Relaxed surfaces of GeTi4O10 (I41/a)

Miller indices refer to the conventional cell with roughly a = 8.4 Å, c = 9.5 Å. A slab's termination, or an adsorbate's site, needn't be the most stable one. Unless it was free, the lattice is the bulk crystal's, which may come from another functional.

A (211) slab with H2O added as an adsorbate (6 Ge, 2 H, 61 O and 24 Ti atoms), relaxed in r2SCAN with the first 30 atoms held:
93
Lattice="7.6244 0 0 1.3848 12.6546 0 0 0 24.0989" pbc="T T F"
O 0.074 0.044 6.194
O 4.794 2.526 6.18
O 7.004 7.653 6.176
O 4.253 10.207 6.162
O 2.208 5.212 6.357
O 6.926 4.783 6.735
O 1.4 9.9 6.807
O 2.119 2.285 6.867
O 4.218 7.4 6.879
O 6.247 12.468 6.855
Ti 5.983 6.412 7.037
Ti 3.135 9.094 7.011
Ge 3.756 1.364 7.088
Ti 1.08 3.954 7.055
Ti 7.976 11.561 7.053
O 7.331 2.445 7.494
Ti 5.643 3.418 7.526
O 6.665 10.091 7.535
O 2.573 0.045 7.572
Ti 0.795 0.956 7.623
O 4.599 5.05 7.564
Ge 3.078 6.153 7.586
O 1.856 7.587 7.561
Ti 7.819 8.504 7.571
Ti 5.058 11.054 7.623
O 4.497 2.072 8.542
O 3.719 9.827 8.533
O 6.613 7.094 8.559
O 8.613 12.203 8.58
O 1.408 4.42 8.673
O 3.118 6.192 9.433
O 5.957 3.692 9.59
O 7.965 8.748 9.602
O 5.294 11.35 9.618
O 1.049 1.226 9.719
Ti 4.762 2.424 10.441
Ti 1.865 4.914 10.443
Ge 6.824 7.489 10.438
O 5.218 8.475 10.438
Ti 4.101 10.029 10.477
Ti 8.949 12.584 10.531
O 5.821 0.801 10.6
O 3.094 3.347 10.629
O 7.967 6 10.582
O 2.387 10.993 10.59
O 5.585 6.158 10.936
Ti 3.872 7.05 11.008
O 2.813 8.606 10.955
O 3.466 0.959 11.099
Ti 1.085 9.615 11.094
O 7.589 11.126 11.094
Ge 6.002 12.125 11.15
O 0.7 3.589 11.178
Ti 6.649 4.52 11.15
Ti 1.904 1.996 11.31
O 2.776 5.781 11.908
O 5.499 3.245 12.004
O 7.514 8.293 11.972
O 4.859 10.864 11.986
O 0.597 0.632 12.119
O 6.892 4.951 13.031
O 4.222 7.425 12.985
O 1.479 9.848 13.03
O 6.306 12.481 13.017
O 2.073 2.215 13.255
Ti 2.993 6.032 13.913
Ge 0.898 0.951 13.955
O 6.944 1.984 14.043
Ti 5.832 3.535 14.037
O 4.046 4.471 14.043
O 1.246 6.96 14.016
Ti 7.791 8.617 13.962
Ti 5.058 11.153 14.024
O 6.179 9.548 14.062
O 3.433 12.109 14.055
Ti 5.572 0.548 14.513
Ge 7.654 5.647 14.476
Ti 4.846 8.075 14.512
Ti 2.098 10.601 14.533
O 1.663 4.71 14.656
O 6.587 7.193 14.741
O 3.82 9.754 14.748
O 8.726 12.315 14.706
O 4.576 2.16 14.762
Ti 2.876 3.173 14.907
O 6.636 4.471 15.392
O 3.745 6.914 15.358
O 8.615 9.489 15.405
O 5.918 12.005 15.408
O 1.6 1.7 15.529
H 1.348 1.481 16.429
O 3.122 3.525 16.671
H 2.741 4.297 17.102

A (211) slab with H2O added as an adsorbate (6 Ge, 2 H, 61 O and 24 Ti atoms), relaxed in r2SCAN with the first 30 atoms held:
93
Lattice="7.6244 0 0 1.3848 12.6546 0 0 0 24.0989" pbc="T T F"
O 0.074 0.044 6.194
O 4.794 2.526 6.18
O 7.004 7.653 6.176
O 4.253 10.207 6.162
O 2.208 5.212 6.357
O 6.926 4.783 6.735
O 1.4 9.9 6.807
O 2.119 2.285 6.867
O 4.218 7.4 6.879
O 6.247 12.468 6.855
Ti 5.983 6.412 7.037
Ti 3.135 9.094 7.011
Ge 3.756 1.364 7.088
Ti 1.08 3.954 7.055
Ti 7.976 11.561 7.053
O 7.331 2.445 7.494
Ti 5.643 3.418 7.526
O 6.665 10.091 7.535
O 2.573 0.045 7.572
Ti 0.795 0.956 7.623
O 4.599 5.05 7.564
Ge 3.078 6.153 7.586
O 1.856 7.587 7.561
Ti 7.819 8.504 7.571
Ti 5.058 11.054 7.623
O 4.497 2.072 8.542
O 3.719 9.827 8.533
O 6.613 7.094 8.559
O 8.613 12.203 8.58
O 1.408 4.42 8.673
O 3.121 6.197 9.434
O 5.96 3.696 9.59
O 7.961 8.752 9.608
O 5.299 11.346 9.623
O 1.042 1.222 9.702
Ti 4.768 2.427 10.433
Ti 1.864 4.918 10.437
Ge 6.822 7.49 10.442
O 5.216 8.474 10.445
Ti 4.103 10.034 10.48
O 5.823 0.801 10.607
O 3.099 3.353 10.601
O 7.96 6 10.577
O 2.387 10.995 10.599
Ti 8.946 12.58 10.554
O 5.585 6.161 10.955
Ti 3.868 7.053 11.014
O 2.812 8.609 10.956
O 3.465 0.958 11.076
Ti 1.086 9.61 11.106
O 7.593 11.133 11.113
Ti 1.904 1.992 11.243
O 0.7 3.589 11.159
Ti 6.653 4.523 11.158
Ge 6.001 12.127 11.16
O 2.758 5.79 11.903
O 5.5 3.24 11.999
O 7.517 8.288 11.978
O 4.86 10.865 11.993
O 0.615 0.653 12.123
O 6.922 4.922 13.044
O 4.198 7.427 13.002
O 1.477 9.844 13.04
O 6.286 12.505 13.028
O 2.112 2.254 13.175
Ti 2.999 5.981 13.903
Ge 0.913 0.984 14.004
O 6.934 1.993 14.045
Ti 5.785 3.54 14.018
O 4.033 4.458 13.952
O 1.235 6.931 14.039
Ti 7.79 8.599 13.973
Ti 5.058 11.151 14.039
O 6.168 9.526 14.069
O 3.441 12.13 14.076
Ti 5.574 0.553 14.529
Ge 7.643 5.625 14.509
Ti 4.83 8.062 14.528
Ti 2.087 10.611 14.543
O 1.658 4.683 14.73
O 8.725 12.325 14.696
O 4.561 2.172 14.837
Ti 2.731 3.026 14.814
O 6.575 7.183 14.751
O 3.81 9.752 14.757
O 6.557 4.482 15.404
O 3.774 6.837 15.379
O 8.609 9.488 15.41
O 5.938 11.986 15.414
O 1.643 1.8 15.509
H 3.512 4.928 16.579
O 3.482 3.962 16.686
H 4.397 3.71 16.864

A (211) slab with H2O added as an adsorbate (6 Ge, 2 H, 61 O and 24 Ti atoms), relaxed in r2SCAN with the first 30 atoms held:
93
Lattice="7.6244 0 0 1.3848 12.6546 0 0 0 24.0989" pbc="T T F"
O 0.074 0.044 6.194
O 4.794 2.526 6.18
O 7.004 7.653 6.176
O 4.253 10.207 6.162
O 2.208 5.212 6.357
O 6.926 4.783 6.735
O 1.4 9.9 6.807
O 2.119 2.285 6.867
O 4.218 7.4 6.879
O 6.247 12.468 6.855
Ti 5.983 6.412 7.037
Ti 3.135 9.094 7.011
Ge 3.756 1.364 7.088
Ti 1.08 3.954 7.055
Ti 7.976 11.561 7.053
O 7.331 2.445 7.494
Ti 5.643 3.418 7.526
O 6.665 10.091 7.535
O 2.573 0.045 7.572
Ti 0.795 0.956 7.623
O 4.599 5.05 7.564
Ge 3.078 6.153 7.586
O 1.856 7.587 7.561
Ti 7.819 8.504 7.571
Ti 5.058 11.054 7.623
O 4.497 2.072 8.542
O 3.719 9.827 8.533
O 6.613 7.094 8.559
O 8.613 12.203 8.58
O 1.408 4.42 8.673
O 3.116 6.212 9.441
O 5.966 3.692 9.594
O 7.969 8.764 9.638
O 5.314 11.329 9.615
O 1.024 1.209 9.667
Ti 4.775 2.437 10.429
Ti 1.86 4.937 10.437
Ge 6.824 7.497 10.437
O 5.207 8.461 10.439
O 3.102 3.36 10.48
Ti 4.098 10.005 10.466
Ti 8.941 12.561 10.54
O 5.835 0.798 10.618
O 7.959 6.011 10.591
O 2.387 11.005 10.641
O 3.459 0.944 11.021
O 5.587 6.158 10.959
Ti 3.869 7.025 11.048
O 2.812 8.607 11.004
Ti 1.929 2.019 11.142
O 0.691 3.596 11.124
Ge 6.002 12.123 11.145
Ti 6.648 4.52 11.172
Ti 1.094 9.593 11.19
O 7.611 11.148 11.156
O 2.781 5.743 11.922
O 5.45 3.262 12.008
O 7.496 8.278 11.993
O 4.879 10.833 11.963
O 0.645 0.766 12.127
O 2.337 2.513 12.944
O 4.21 7.383 13.022
O 6.201 12.513 13.025
O 6.916 4.88 13.061
O 1.449 9.806 13.136
O 3.308 12.006 13.921
Ge 0.701 0.791 13.964
O 6.81 1.904 14.038
Ti 2.998 5.996 13.984
O 1.229 6.899 14.034
Ti 7.768 8.574 13.985
Ti 4.95 11.096 13.968
Ti 5.766 3.53 14.07
O 4.061 4.479 14.111
O 6.148 9.514 14.068
Ge 7.658 5.588 14.516
Ti 4.852 8.035 14.542
Ti 5.417 0.526 14.557
Ti 2.694 2.979 14.55
O 1.663 4.651 14.75
O 8.568 12.22 14.716
O 6.566 7.134 14.758
O 3.794 9.699 14.784
Ti 2.052 10.532 14.754
O 4.476 2.157 14.866
O 1.59 1.654 15.259
O 6.609 4.424 15.418
O 3.728 6.903 15.405
O 5.724 11.967 15.406
O 8.548 9.37 15.496
H 2.781 12.462 16.53
O 2.785 11.497 16.647
H 3.721 11.286 16.777

A (211) slab with H2O added as an adsorbate (6 Ge, 2 H, 61 O and 24 Ti atoms), relaxed in r2SCAN with the first 30 atoms held:
93
Lattice="7.6244 0 0 1.3848 12.6546 0 0 0 24.0989" pbc="T T F"
O 0.074 0.044 6.194
O 4.794 2.526 6.18
O 7.004 7.653 6.176
O 4.253 10.207 6.162
O 2.208 5.212 6.357
O 6.926 4.783 6.735
O 1.4 9.9 6.807
O 2.119 2.285 6.867
O 4.218 7.4 6.879
O 6.247 12.468 6.855
Ti 5.983 6.412 7.037
Ti 3.135 9.094 7.011
Ge 3.756 1.364 7.088
Ti 1.08 3.954 7.055
Ti 7.976 11.561 7.053
O 7.331 2.445 7.494
Ti 5.643 3.418 7.526
O 6.665 10.091 7.535
O 2.573 0.045 7.572
Ti 0.795 0.956 7.623
O 4.599 5.05 7.564
Ge 3.078 6.153 7.586
O 1.856 7.587 7.561
Ti 7.819 8.504 7.571
Ti 5.058 11.054 7.623
O 4.497 2.072 8.542
O 3.719 9.827 8.533
O 6.613 7.094 8.559
O 8.613 12.203 8.58
O 1.408 4.42 8.673
O 3.114 6.207 9.437
O 5.973 3.688 9.585
O 7.956 8.763 9.614
O 5.321 11.339 9.644
O 1.027 1.21 9.671
Ti 4.775 2.43 10.424
Ti 1.864 4.933 10.437
Ge 6.811 7.493 10.437
O 5.208 8.472 10.445
O 3.101 3.356 10.482
Ti 4.121 10.036 10.477
Ti 8.942 12.562 10.547
O 7.955 6.009 10.581
O 2.384 10.999 10.616
O 5.845 0.805 10.658
O 5.579 6.16 10.949
O 3.475 0.953 11.045
Ti 3.86 7.04 11.039
O 2.807 8.606 10.965
Ti 1.93 2.015 11.146
O 0.692 3.593 11.132
Ti 1.094 9.586 11.125
Ti 6.65 4.529 11.153
O 7.614 11.149 11.169
Ge 6.01 12.133 11.226
O 2.775 5.753 11.915
O 5.431 3.289 11.988
O 7.498 8.282 11.976
O 4.86 10.853 12
O 0.695 0.713 12.126
O 2.323 2.48 12.959
O 6.904 4.894 13.044
O 4.197 7.404 13.015
O 1.482 9.769 13.059
O 6.222 12.506 13.117
O 6.807 1.906 13.924
Ge 0.729 0.814 13.965
Ti 5.755 3.508 14.006
Ti 2.992 6 13.971
O 1.215 6.894 14.024
Ti 7.761 8.554 13.981
Ti 5.025 11.136 14.044
O 3.36 12.05 14.045
O 4.045 4.484 14.08
O 6.157 9.515 14.078
Ge 7.641 5.576 14.511
Ti 4.832 8.053 14.54
Ti 2.684 2.997 14.553
Ti 2.073 10.521 14.571
Ti 5.48 0.554 14.714
O 1.658 4.663 14.749
O 8.623 12.205 14.68
O 6.562 7.134 14.759
O 3.797 9.714 14.786
O 4.47 2.18 14.869
O 1.494 1.759 15.287
O 6.604 4.38 15.392
O 3.726 6.904 15.397
O 8.581 9.408 15.43
O 5.805 11.949 15.482
H 7.383 1.453 16.468
O 6.438 1.3 16.641
H 6.094 2.178 16.848

A (211) slab with H2O added as an adsorbate (6 Ge, 2 H, 61 O and 24 Ti atoms), relaxed in r2SCAN with the first 30 atoms held:
93
Lattice="7.6244 0 0 1.3848 12.6546 0 0 0 24.0989" pbc="T T F"
O 0.074 0.044 6.194
O 4.794 2.526 6.18
O 7.004 7.653 6.176
O 4.253 10.207 6.162
O 2.208 5.212 6.357
O 6.926 4.783 6.735
O 1.4 9.9 6.807
O 2.119 2.285 6.867
O 4.218 7.4 6.879
O 6.247 12.468 6.855
Ti 5.983 6.412 7.037
Ti 3.135 9.094 7.011
Ge 3.756 1.364 7.088
Ti 1.08 3.954 7.055
Ti 7.976 11.561 7.053
O 7.331 2.445 7.494
Ti 5.643 3.418 7.526
O 6.665 10.091 7.535
O 2.573 0.045 7.572
Ti 0.795 0.956 7.623
O 4.599 5.05 7.564
Ge 3.078 6.153 7.586
O 1.856 7.587 7.561
Ti 7.819 8.504 7.571
Ti 5.058 11.054 7.623
O 4.497 2.072 8.542
O 3.719 9.827 8.533
O 6.613 7.094 8.559
O 8.613 12.203 8.58
O 1.408 4.42 8.673
O 3.118 6.193 9.433
O 5.957 3.692 9.591
O 7.965 8.749 9.602
O 5.294 11.35 9.617
O 1.048 1.226 9.719
Ti 4.762 2.423 10.44
Ti 1.864 4.912 10.443
Ge 6.824 7.491 10.438
O 5.218 8.476 10.438
Ti 4.099 10.032 10.477
Ti 8.949 12.586 10.533
O 5.821 0.802 10.6
O 3.093 3.346 10.629
O 7.968 6.001 10.584
O 2.386 10.994 10.591
O 5.585 6.16 10.931
Ti 3.873 7.053 11.003
O 2.812 8.606 10.953
O 3.466 0.958 11.093
Ti 6.648 4.523 11.15
Ti 1.084 9.616 11.095
O 7.588 11.126 11.091
Ge 6.002 12.125 11.149
O 0.699 3.591 11.184
Ti 1.905 1.993 11.309
O 2.781 5.78 11.908
O 5.495 3.247 12.006
O 7.514 8.294 11.973
O 4.857 10.865 11.985
O 0.595 0.634 12.12
O 6.875 4.967 13.027
O 4.214 7.434 12.984
O 1.476 9.852 13.033
O 6.308 12.478 13.013
O 2.09 2.197 13.251
Ti 2.98 6.044 13.905
Ge 0.907 0.953 13.963
O 6.961 1.991 14.046
Ti 5.841 3.527 14.03
O 1.242 6.972 14.03
Ti 7.787 8.626 13.965
Ti 5.059 11.158 14.024
O 4.046 4.481 14.08
O 6.174 9.551 14.063
O 3.434 12.111 14.054
Ti 5.574 0.551 14.508
Ge 7.645 5.653 14.471
Ti 4.84 8.079 14.512
Ti 2.097 10.606 14.537
O 1.649 4.707 14.587
O 4.588 2.161 14.729
O 6.579 7.198 14.74
O 8.728 12.321 14.707
O 3.817 9.758 14.751
Ti 2.872 3.191 14.887
O 6.637 4.472 15.391
O 3.741 6.912 15.357
O 8.609 9.498 15.408
O 5.921 12.011 15.404
O 1.619 1.701 15.536
H 1.24 1.638 16.416
O 3.065 3.505 16.669
H 3.455 4.341 16.95

A (211) slab (6 Ge, 60 O and 24 Ti atoms), relaxed in r2SCAN with the first 30 atoms held:
90
Lattice="7.6244 0 0 1.3848 12.6546 0 0 0 24.0989" pbc="T T F"
O 0.074 0.044 6.194
O 4.794 2.526 6.18
O 7.004 7.653 6.176
O 4.253 10.207 6.162
O 2.208 5.212 6.357
O 6.926 4.783 6.735
O 1.4 9.9 6.807
O 2.119 2.285 6.867
O 4.218 7.4 6.879
O 6.247 12.468 6.855
Ti 5.983 6.412 7.037
Ti 3.135 9.094 7.011
Ge 3.756 1.364 7.088
Ti 1.08 3.954 7.055
Ti 7.976 11.561 7.053
O 7.331 2.445 7.494
Ti 5.643 3.418 7.526
O 6.665 10.091 7.535
O 2.573 0.045 7.572
Ti 0.795 0.956 7.623
O 4.599 5.05 7.564
Ge 3.078 6.153 7.586
O 1.856 7.587 7.561
Ti 7.819 8.504 7.571
Ti 5.058 11.054 7.623
O 4.497 2.072 8.542
O 3.719 9.827 8.533
O 6.613 7.094 8.559
O 8.613 12.203 8.58
O 1.408 4.42 8.673
O 3.121 6.201 9.439
O 5.964 3.696 9.596
O 7.963 8.756 9.609
O 5.305 11.342 9.62
O 1.033 1.218 9.675
Ti 4.774 2.438 10.437
Ti 1.865 4.933 10.442
Ge 6.824 7.494 10.443
O 5.221 8.476 10.449
Ti 4.11 10.027 10.478
O 5.825 0.808 10.608
O 3.097 3.354 10.564
O 7.968 6.011 10.586
O 2.39 10.996 10.601
Ti 8.935 12.564 10.558
O 5.59 6.161 10.954
Ti 3.871 7.04 11.033
O 2.815 8.606 10.965
O 3.46 0.956 11.055
O 0.698 3.593 11.148
Ti 1.096 9.601 11.108
O 7.599 11.14 11.113
Ti 1.899 1.99 11.161
Ti 6.651 4.522 11.17
Ge 6.001 12.133 11.153
O 2.784 5.77 11.922
O 5.476 3.267 12.012
O 7.526 8.293 11.98
O 4.865 10.872 11.987
O 0.618 0.677 12.113
O 4.224 7.429 13.003
O 1.485 9.856 13.04
O 6.286 12.525 13.02
O 2.138 2.289 13.087
O 6.935 4.934 13.051
Ge 0.892 0.979 14.003
O 6.94 2.006 14.045
Ti 3.033 6.03 13.969
Ti 7.803 8.618 13.98
Ti 5.059 11.175 14.028
O 3.437 12.153 14.05
Ti 5.816 3.577 14.075
O 4.082 4.505 14.084
O 1.266 6.951 14.054
O 6.195 9.567 14.066
Ti 5.564 0.575 14.524
Ge 7.684 5.642 14.503
Ti 4.864 8.101 14.517
Ti 2.096 10.625 14.542
Ti 2.733 3.01 14.621
O 1.695 4.686 14.707
O 6.595 7.201 14.731
O 3.825 9.785 14.736
O 8.717 12.331 14.693
O 4.55 2.19 14.808
O 6.636 4.498 15.42
O 3.772 6.949 15.386
O 8.627 9.501 15.413
O 5.926 12.015 15.407
O 1.67 1.825 15.454

A (211) slab with NH3 added as an adsorbate (6 Ge, 3 H, 1 N, 60 O and 24 Ti atoms), relaxed in r2SCAN with the first 30 atoms held:
94
Lattice="7.6244 0 0 1.3848 12.6546 0 0 0 24.0989" pbc="T T F"
O 0.074 0.044 6.194
O 4.794 2.526 6.18
O 7.004 7.653 6.176
O 4.253 10.207 6.162
O 2.208 5.212 6.357
O 6.926 4.783 6.735
O 1.4 9.9 6.807
O 2.119 2.285 6.867
O 4.218 7.4 6.879
O 6.247 12.468 6.855
Ti 5.983 6.412 7.037
Ti 3.135 9.094 7.011
Ge 3.756 1.364 7.088
Ti 1.08 3.954 7.055
Ti 7.976 11.561 7.053
O 7.331 2.445 7.494
Ti 5.643 3.418 7.526
O 6.665 10.091 7.535
O 2.573 0.045 7.572
Ti 0.795 0.956 7.623
O 4.599 5.05 7.564
Ge 3.078 6.153 7.586
O 1.856 7.587 7.561
Ti 7.819 8.504 7.571
Ti 5.058 11.054 7.623
O 4.497 2.072 8.542
O 3.719 9.827 8.533
O 6.613 7.094 8.559
O 8.613 12.203 8.58
O 1.408 4.42 8.673
O 3.124 6.201 9.441
O 5.958 3.704 9.591
O 7.96 8.753 9.606
O 5.302 11.344 9.619
O 1.043 1.223 9.708
Ti 4.764 2.427 10.432
Ti 1.852 4.896 10.428
Ge 6.829 7.491 10.443
O 5.214 8.473 10.458
Ti 4.095 10.053 10.477
Ti 8.968 12.618 10.549
O 5.836 0.812 10.608
O 3.102 3.363 10.613
O 7.967 6.004 10.581
O 2.391 10.994 10.589
O 5.585 6.17 10.962
Ti 3.872 7.073 10.998
O 2.814 8.609 10.957
O 3.483 0.96 11.057
Ti 1.079 9.637 11.092
O 7.584 11.127 11.105
Ge 6.01 12.137 11.149
O 0.694 3.594 11.169
Ti 6.644 4.525 11.16
Ti 1.927 2.004 11.326
O 2.765 5.772 11.918
O 5.495 3.252 12.008
O 7.53 8.289 11.98
O 4.855 10.883 11.989
O 0.611 0.624 12.138
O 6.895 4.955 13.043
O 4.159 7.438 13.034
O 1.485 9.86 13.036
O 6.302 12.498 13.024
O 2.131 2.216 13.166
Ti 2.95 5.871 13.825
Ge 0.96 1.029 14.01
O 6.957 2.007 14.025
Ti 5.822 3.524 14.026
O 4.055 4.473 14.032
Ti 7.825 8.599 13.955
O 6.148 9.505 14.024
Ti 5.064 11.184 14.027
O 1.229 6.963 14.064
O 3.464 12.134 14.093
Ti 5.606 0.554 14.519
Ge 7.635 5.642 14.502
Ti 4.873 8.135 14.478
Ti 2.089 10.637 14.539
O 1.641 4.691 14.636
O 8.756 12.346 14.698
O 4.601 2.156 14.801
O 6.557 7.199 14.762
O 3.814 9.751 14.768
Ti 2.83 3.061 15.094
O 6.587 4.49 15.413
O 8.599 9.517 15.398
O 5.969 11.978 15.403
O 1.622 1.814 15.534
O 3.774 6.824 15.456
H 3.999 6.167 16.13
N 3.387 3.726 16.8
H 4.355 3.813 17.087
H 2.793 3.674 17.617

A (211) slab with NH3 added as an adsorbate (6 Ge, 3 H, 1 N, 60 O and 24 Ti atoms), relaxed in r2SCAN with the first 30 atoms held:
94
Lattice="7.6244 0 0 1.3848 12.6546 0 0 0 24.0989" pbc="T T F"
O 0.074 0.044 6.194
O 4.794 2.526 6.18
O 7.004 7.653 6.176
O 4.253 10.207 6.162
O 2.208 5.212 6.357
O 6.926 4.783 6.735
O 1.4 9.9 6.807
O 2.119 2.285 6.867
O 4.218 7.4 6.879
O 6.247 12.468 6.855
Ti 5.983 6.412 7.037
Ti 3.135 9.094 7.011
Ge 3.756 1.364 7.088
Ti 1.08 3.954 7.055
Ti 7.976 11.561 7.053
O 7.331 2.445 7.494
Ti 5.643 3.418 7.526
O 6.665 10.091 7.535
O 2.573 0.045 7.572
Ti 0.795 0.956 7.623
O 4.599 5.05 7.564
Ge 3.078 6.153 7.586
O 1.856 7.587 7.561
Ti 7.819 8.504 7.571
Ti 5.058 11.054 7.623
O 4.497 2.072 8.542
O 3.719 9.827 8.533
O 6.613 7.094 8.559
O 8.613 12.203 8.58
O 1.408 4.42 8.673
O 3.121 6.21 9.434
O 5.979 3.704 9.623
O 7.954 8.764 9.61
O 5.317 11.323 9.62
O 1.014 1.218 9.677
Ti 4.807 2.472 10.421
Ti 1.853 4.927 10.434
Ge 6.808 7.479 10.427
O 5.199 8.456 10.427
O 3.113 3.365 10.465
Ti 4.1 10.016 10.472
O 5.846 0.814 10.642
O 7.965 6.018 10.602
O 2.378 11.009 10.621
Ti 8.945 12.597 10.558
O 3.463 0.936 10.999
O 5.59 6.158 10.996
Ti 3.863 7.033 11.031
O 2.798 8.607 10.965
Ti 1.086 9.612 11.105
O 7.599 11.156 11.15
Ti 1.964 2.016 11.157
O 0.703 3.602 11.157
Ge 5.994 12.13 11.156
Ti 6.67 4.535 11.279
O 2.797 5.728 11.908
O 5.467 3.268 12.037
O 7.472 8.298 11.956
O 4.848 10.848 11.977
O 0.683 0.746 12.163
O 2.428 2.516 12.913
O 4.159 7.417 13.001
O 6.181 12.517 13.041
O 1.439 9.784 13.054
O 6.963 4.884 13.159
Ti 2.975 5.972 13.929
Ti 7.713 8.51 13.907
Ge 0.708 0.776 14.015
O 6.814 1.877 14.048
O 1.199 6.885 13.965
O 6.115 9.514 14.044
Ti 4.975 11.095 14.022
O 3.3 11.991 14.034
Ti 5.788 3.536 14.094
O 4.101 4.504 14.095
Ti 2.735 2.98 14.531
Ti 4.788 8.046 14.529
Ti 5.428 0.534 14.565
Ti 2.014 10.482 14.59
O 1.711 4.635 14.739
Ge 7.688 5.609 14.72
O 6.503 7.157 14.723
O 8.575 12.184 14.739
O 3.76 9.704 14.813
O 4.496 2.16 14.898
O 1.592 1.727 15.228
O 3.67 6.902 15.391
O 8.55 9.315 15.429
O 5.786 11.942 15.424
O 6.59 4.374 15.485
H 8.412 7.311 16.548
N 8.222 6.31 16.602
H 1.437 5.84 16.923
H 7.465 6.136 17.253

A (211) slab with NH3 added as an adsorbate (6 Ge, 3 H, 1 N, 60 O and 24 Ti atoms), relaxed in r2SCAN with the first 30 atoms held:
94
Lattice="7.6244 0 0 1.3848 12.6546 0 0 0 24.0989" pbc="T T F"
O 0.074 0.044 6.194
O 4.794 2.526 6.18
O 7.004 7.653 6.176
O 4.253 10.207 6.162
O 2.208 5.212 6.357
O 6.926 4.783 6.735
O 1.4 9.9 6.807
O 2.119 2.285 6.867
O 4.218 7.4 6.879
O 6.247 12.468 6.855
Ti 5.983 6.412 7.037
Ti 3.135 9.094 7.011
Ge 3.756 1.364 7.088
Ti 1.08 3.954 7.055
Ti 7.976 11.561 7.053
O 7.331 2.445 7.494
Ti 5.643 3.418 7.526
O 6.665 10.091 7.535
O 2.573 0.045 7.572
Ti 0.795 0.956 7.623
O 4.599 5.05 7.564
Ge 3.078 6.153 7.586
O 1.856 7.587 7.561
Ti 7.819 8.504 7.571
Ti 5.058 11.054 7.623
O 4.497 2.072 8.542
O 3.719 9.827 8.533
O 6.613 7.094 8.559
O 8.613 12.203 8.58
O 1.408 4.42 8.673
O 3.121 6.197 9.436
O 5.961 3.696 9.593
O 7.963 8.752 9.606
O 5.299 11.345 9.62
O 1.04 1.221 9.697
Ti 4.767 2.43 10.436
Ti 1.865 4.921 10.441
Ge 6.824 7.492 10.442
O 5.219 8.475 10.446
Ti 4.104 10.032 10.479
O 5.824 0.806 10.605
O 3.097 3.353 10.596
O 7.965 6.005 10.583
O 2.389 10.994 10.596
Ti 8.945 12.58 10.553
O 5.587 6.161 10.952
Ti 3.87 7.049 11.016
O 2.813 8.607 10.958
O 3.465 0.958 11.071
Ti 1.09 9.612 11.099
O 7.593 11.133 11.105
Ti 1.902 1.992 11.233
O 0.698 3.591 11.157
Ti 6.651 4.522 11.156
Ge 6.002 12.129 11.15
O 2.773 5.781 11.914
O 5.49 3.254 12.007
O 7.521 8.293 11.979
O 4.862 10.87 11.99
O 0.609 0.651 12.121
O 6.922 4.934 13.044
O 4.212 7.432 12.996
O 1.483 9.856 13.035
O 6.297 12.506 13.017
O 2.106 2.253 13.157
Ti 3.013 6.008 13.927
Ge 0.92 0.997 14.002
O 6.944 2.007 14.047
Ti 5.802 3.557 14.037
O 4.052 4.481 14.026
O 1.251 6.95 14.043
Ti 7.802 8.616 13.97
Ti 5.065 11.168 14.031
O 6.186 9.55 14.069
O 3.449 12.143 14.068
Ti 5.586 0.563 14.51
Ge 7.658 5.641 14.497
Ti 4.849 8.086 14.512
Ti 2.098 10.626 14.533
O 1.667 4.695 14.712
O 6.588 7.2 14.742
O 3.822 9.771 14.746
O 8.734 12.335 14.694
O 4.567 2.173 14.806
Ti 2.748 3.034 14.788
O 6.59 4.501 15.413
O 3.78 6.894 15.377
O 8.627 9.503 15.409
O 5.945 12.009 15.409
O 1.649 1.805 15.506
N 3.313 3.751 16.837
H 3.798 4.643 16.773
H 3.922 3.098 17.315
H 2.482 3.883 17.402

A (211) slab (6 Ge, 60 O and 24 Ti atoms), relaxed in r2SCAN with the first 30 atoms held:
90
Lattice="7.6244 0 0 1.3848 12.6546 0 0 0 24.0989" pbc="T T F"
O 0.074 0.044 6.194
O 4.794 2.526 6.18
O 7.004 7.653 6.176
O 4.253 10.207 6.162
O 2.208 5.212 6.357
O 6.926 4.783 6.735
O 1.4 9.9 6.807
O 2.119 2.285 6.867
O 4.218 7.4 6.879
O 6.247 12.468 6.855
Ti 5.983 6.412 7.037
Ti 3.135 9.094 7.011
Ge 3.756 1.364 7.088
Ti 1.08 3.954 7.055
Ti 7.976 11.561 7.053
O 7.331 2.445 7.494
Ti 5.643 3.418 7.526
O 6.665 10.091 7.535
O 2.573 0.045 7.572
Ti 0.795 0.956 7.623
O 4.599 5.05 7.564
Ge 3.078 6.153 7.586
O 1.856 7.587 7.561
Ti 7.819 8.504 7.571
Ti 5.058 11.054 7.623
O 4.497 2.072 8.542
O 3.719 9.827 8.533
O 6.613 7.094 8.559
O 8.613 12.203 8.58
O 1.408 4.42 8.673
O 3.118 6.211 9.438
O 5.972 3.694 9.591
O 7.958 8.764 9.615
O 5.316 11.329 9.623
O 1.022 1.211 9.679
Ti 4.778 2.442 10.428
Ti 1.864 4.936 10.435
Ge 6.815 7.489 10.438
O 5.209 8.468 10.443
O 3.108 3.366 10.47
Ti 4.105 10.018 10.476
O 5.847 0.804 10.637
O 7.96 6.012 10.586
O 2.383 11.009 10.628
Ti 8.951 12.582 10.555
O 3.47 0.95 11.012
O 5.583 6.157 10.961
Ti 3.864 7.034 11.043
O 2.807 8.608 10.971
O 0.697 3.596 11.128
Ti 1.085 9.598 11.123
Ti 1.941 2.027 11.163
Ti 6.651 4.52 11.171
O 7.605 11.149 11.154
Ge 6 12.127 11.161
O 2.784 5.75 11.919
O 5.458 3.268 12.006
O 7.498 8.287 11.975
O 4.857 10.853 11.983
O 0.687 0.752 12.16
O 2.398 2.543 12.925
O 4.201 7.412 13.018
O 6.201 12.522 13.04
O 6.932 4.889 13.057
O 1.469 9.79 13.066
Ge 0.725 0.807 14.012
O 6.828 1.911 14.033
Ti 3.011 6.005 13.976
O 1.232 6.916 14.026
Ti 7.756 8.561 13.975
Ti 4.994 11.112 14.027
O 3.332 12.028 14.036
Ti 5.787 3.543 14.074
O 4.098 4.516 14.104
O 6.149 9.524 14.063
Ti 2.724 3.007 14.544
Ge 7.674 5.597 14.51
Ti 4.838 8.054 14.546
Ti 5.445 0.55 14.562
Ti 2.055 10.522 14.588
O 1.686 4.676 14.733
O 6.567 7.147 14.744
O 8.594 12.216 14.72
O 3.79 9.715 14.791
O 4.502 2.18 14.866
O 1.595 1.749 15.24
O 6.637 4.434 15.419
O 3.731 6.916 15.405
O 8.562 9.408 15.437
O 5.807 11.964 15.422
